Relaxed structures from a DFT study of Al (Fm-3m); in hydrostatic tension

They can include metastable forms, forms that only their symmetry keeps from distorting, and reference structures, such as a clean host or a free molecule. Many lattices were held, and may come from another functional.

The crystal (Al), relaxed in r2SCAN with its hydrostatic tensile strain held at 0.8%:
{"group": "Fm-3m", "cell": {"a": 4.02}, "sites": [["Al", "4a", 0, 0, 0]]}

The crystal (Al), relaxed in r2SCAN with its hydrostatic tensile strain held at 2%:
{"group": "Fm-3m", "cell": {"a": 4.068}, "sites": [["Al", "4a", 0, 0, 0]]}

The crystal (Al), relaxed in r2SCAN with its hydrostatic tensile strain held at 4%:
{"group": "Fm-3m", "cell": {"a": 4.148}, "sites": [["Al", "4a", 0, 0, 0]]}

The crystal (Al), relaxed in r2SCAN with its hydrostatic tensile strain held at 6%:
{"group": "Fm-3m", "cell": {"a": 4.227}, "sites": [["Al", "4a", 0, 0, 0]]}

The crystal (Al), relaxed in r2SCAN with its hydrostatic tensile strain held at 8%:
{"group": "Fm-3m", "cell": {"a": 4.307}, "sites": [["Al", "4a", 0, 0, 0]]}

The crystal (Al), relaxed in r2SCAN with its hydrostatic tensile strain held at 10%:
{"group": "Fm-3m", "cell": {"a": 4.387}, "sites": [["Al", "4a", 0, 0, 0]]}

The crystal (Al), relaxed in r2SCAN with its hydrostatic tensile strain held at 12%:
{"group": "Fm-3m", "cell": {"a": 4.467}, "sites": [["Al", "4a", 0, 0, 0]]}

The crystal (Al), relaxed in r2SCAN with its hydrostatic tensile strain held at 14%:
{"group": "Fm-3m", "cell": {"a": 4.546}, "sites": [["Al", "4a", 0, 0, 0]]}

The crystal (Al), relaxed in r2SCAN with its hydrostatic tensile strain held at 16%:
{"group": "Fm-3m", "cell": {"a": 4.626}, "sites": [["Al", "4a", 0, 0, 0]]}

The crystal (Al), relaxed in PBEsol with its hydrostatic tensile strain held at 0.8%:
{"group": "Fm-3m", "cell": {"a": 4.048}, "sites": [["Al", "4a", 0, 0, 0]]}

The crystal (Al), relaxed in PBEsol with its hydrostatic tensile strain held at 2%:
{"group": "Fm-3m", "cell": {"a": 4.096}, "sites": [["Al", "4a", 0, 0, 0]]}

The crystal (Al), relaxed in PBEsol with its hydrostatic tensile strain held at 4%:
{"group": "Fm-3m", "cell": {"a": 4.176}, "sites": [["Al", "4a", 0, 0, 0]]}

The crystal (Al), relaxed in PBEsol with its hydrostatic tensile strain held at 6%:
{"group": "Fm-3m", "cell": {"a": 4.257}, "sites": [["Al", "4a", 0, 0, 0]]}

The crystal (Al), relaxed in PBEsol with its hydrostatic tensile strain held at 8%:
{"group": "Fm-3m", "cell": {"a": 4.337}, "sites": [["Al", "4a", 0, 0, 0]]}

The crystal (Al), relaxed in PBEsol with its hydrostatic tensile strain held at 10%:
{"group": "Fm-3m", "cell": {"a": 4.417}, "sites": [["Al", "4a", 0, 0, 0]]}

The crystal (Al), relaxed in PBEsol with its hydrostatic tensile strain held at 12%:
{"group": "Fm-3m", "cell": {"a": 4.498}, "sites": [["Al", "4a", 0, 0, 0]]}

The crystal (Al), relaxed in PBEsol with its hydrostatic tensile strain held at 14%:
{"group": "Fm-3m", "cell": {"a": 4.578}, "sites": [["Al", "4a", 0, 0, 0]]}

The crystal (Al), relaxed in PBEsol with its hydrostatic tensile strain held at 16%:
{"group": "Fm-3m", "cell": {"a": 4.658}, "sites": [["Al", "4a", 0, 0, 0]]}

The crystal (Al), relaxed in PBEsol with its hydrostatic tensile strain held at 18%:
{"group": "Fm-3m", "cell": {"a": 4.739}, "sites": [["Al", "4a", 0, 0, 0]]}

The crystal (Al), relaxed in PBEsol with its hydrostatic tensile strain held at 20%:
{"group": "Fm-3m", "cell": {"a": 4.819}, "sites": [["Al", "4a", 0, 0, 0]]}

The crystal (Al), relaxed in RPBE with its hydrostatic tensile strain held at 0.8%:
{"group": "Fm-3m", "cell": {"a": 4.095}, "sites": [["Al", "4a", 0, 0, 0]]}

The crystal (Al), relaxed in RPBE with its hydrostatic tensile strain held at 2%:
{"group": "Fm-3m", "cell": {"a": 4.143}, "sites": [["Al", "4a", 0, 0, 0]]}

The crystal (Al), relaxed in RPBE with its hydrostatic tensile strain held at 4%:
{"group": "Fm-3m", "cell": {"a": 4.225}, "sites": [["Al", "4a", 0, 0, 0]]}

The crystal (Al), relaxed in RPBE with its hydrostatic tensile strain held at 6%:
{"group": "Fm-3m", "cell": {"a": 4.306}, "sites": [["Al", "4a", 0, 0, 0]]}

The crystal (Al), relaxed in RPBE with its hydrostatic tensile strain held at 8%:
{"group": "Fm-3m", "cell": {"a": 4.387}, "sites": [["Al", "4a", 0, 0, 0]]}

The crystal (Al), relaxed in RPBE with its hydrostatic tensile strain held at 10%:
{"group": "Fm-3m", "cell": {"a": 4.468}, "sites": [["Al", "4a", 0, 0, 0]]}

The crystal (Al), relaxed in RPBE with its hydrostatic tensile strain held at 12%:
{"group": "Fm-3m", "cell": {"a": 4.55}, "sites": [["Al", "4a", 0, 0, 0]]}

The crystal (Al), relaxed in RPBE with its hydrostatic tensile strain held at 14%:
{"group": "Fm-3m", "cell": {"a": 4.631}, "sites": [["Al", "4a", 0, 0, 0]]}

The crystal (Al), relaxed in RPBE with its hydrostatic tensile strain held at 16%:
{"group": "Fm-3m", "cell": {"a": 4.712}, "sites": [["Al", "4a", 0, 0, 0]]}

The crystal (Al), relaxed in RPBE with its hydrostatic tensile strain held at 18%:
{"group": "Fm-3m", "cell": {"a": 4.793}, "sites": [["Al", "4a", 0, 0, 0]]}
